Relaxed surfaces of GaVCoRu (F-43m)

Miller indices refer to the conventional cell with roughly a = 5.9 Å. A slab's termination, or an adsorbate's site, needn't be the most stable one. Unless it was free, the lattice is the bulk crystal's, which may come from another functional.

A (110) slab (4 Co, 4 Ga, 4 Ru and 4 V atoms), relaxed in RPBE:
16
Lattice="4.2032 0 0 0 5.9754 0 0 0 20.8647" pbc="T T F"
Ga 0 0.088 6.982
V 0 2.96 7.432
Ru 2.102 4.543 7.368
Co 2.102 1.493 7.455
V 2.102 5.919 9.308
Ru 0 1.446 9.365
Ga 2.102 2.981 9.398
Co 0 4.469 9.364
Co 2.102 1.482 11.501
Ru 2.102 4.434 11.499
Ga 0 5.969 11.467
V 0 2.931 11.556
Co 0 4.482 13.41
V 2.102 5.948 13.433
Ru 0 1.556 13.496
Ga 2.102 3.076 13.882

A (110) slab with H added as an adsorbate (8 Co, 8 Ga, 1 H, 8 Ru and 8 V atoms, net moment 0.1 μB), relaxed in RPBE with the first 16 atoms held:
33
Lattice="4.2032 5.9754 0 -4.2032 5.9754 0 0 0 20.8647" pbc="T T F"
Ga 0 0.088 5.734
Ga 0 6.064 5.734
Ru -2.102 4.545 6.119
Ru 2.102 4.545 6.119
V 0 2.958 6.182
Co -2.102 7.472 6.203
Co 2.102 7.472 6.203
V 0 8.933 6.182
Ru 0 1.446 8.114
Co 0 4.468 8.116
V -2.102 5.919 8.058
V 2.102 5.919 8.058
Ru 0 7.421 8.114
Co 0 10.444 8.116
Ga -2.102 8.955 8.15
Ga 2.102 8.955 8.15
Ga 0.001 5.963 10.2
Co 2.1 7.454 10.245
Ga -0.001 11.932 10.2
V 0 2.929 10.305
Ru -2.098 4.435 10.255
Ru 2.094 4.428 10.258
Co -2.1 7.452 10.253
V 0.006 8.903 10.298
Ru -0.007 1.524 12.239
Co 0.012 4.524 12.172
V 2.143 5.94 12.211
V -2.148 5.96 12.22
Co -0.003 10.457 12.163
Ru 0.012 7.496 12.253
Ga -2.103 3.058 12.595
Ga 2.097 3.051 12.618
H -0.496 5.825 13.189

A (110) slab with H added as an adsorbate (8 Co, 8 Ga, 1 H, 8 Ru and 8 V atoms, net moment 0.1 μB), relaxed in RPBE with the first 16 atoms held:
33
Lattice="4.2032 5.9754 0 -4.2032 5.9754 0 0 0 20.8647" pbc="T T F"
Ga 0 0.088 5.734
Ga 0 6.064 5.734
Ru -2.102 4.545 6.119
Ru 2.102 4.545 6.119
V 0 2.958 6.182
Co -2.102 7.472 6.203
Co 2.102 7.472 6.203
V 0 8.933 6.182
Ru 0 1.446 8.114
Co 0 4.468 8.116
V -2.102 5.919 8.058
V 2.102 5.919 8.058
Ru 0 7.421 8.114
Co 0 10.444 8.116
Ga -2.102 8.955 8.15
Ga 2.102 8.955 8.15
Ga 0 5.972 10.2
Ga 0 11.929 10.207
V 0 2.912 10.298
Ru -2.092 4.435 10.258
Ru 2.092 4.435 10.258
Co -2.099 7.453 10.253
Co 2.099 7.453 10.253
V 0 8.921 10.274
Ru 0 1.511 12.243
Co 0 4.502 12.151
V -2.112 5.952 12.227
V 2.112 5.952 12.227
Ru 0 7.537 12.248
Co 0 10.458 12.169
Ga -2.09 3.063 12.615
Ga 2.09 3.063 12.615
H 0 5.849 13.176
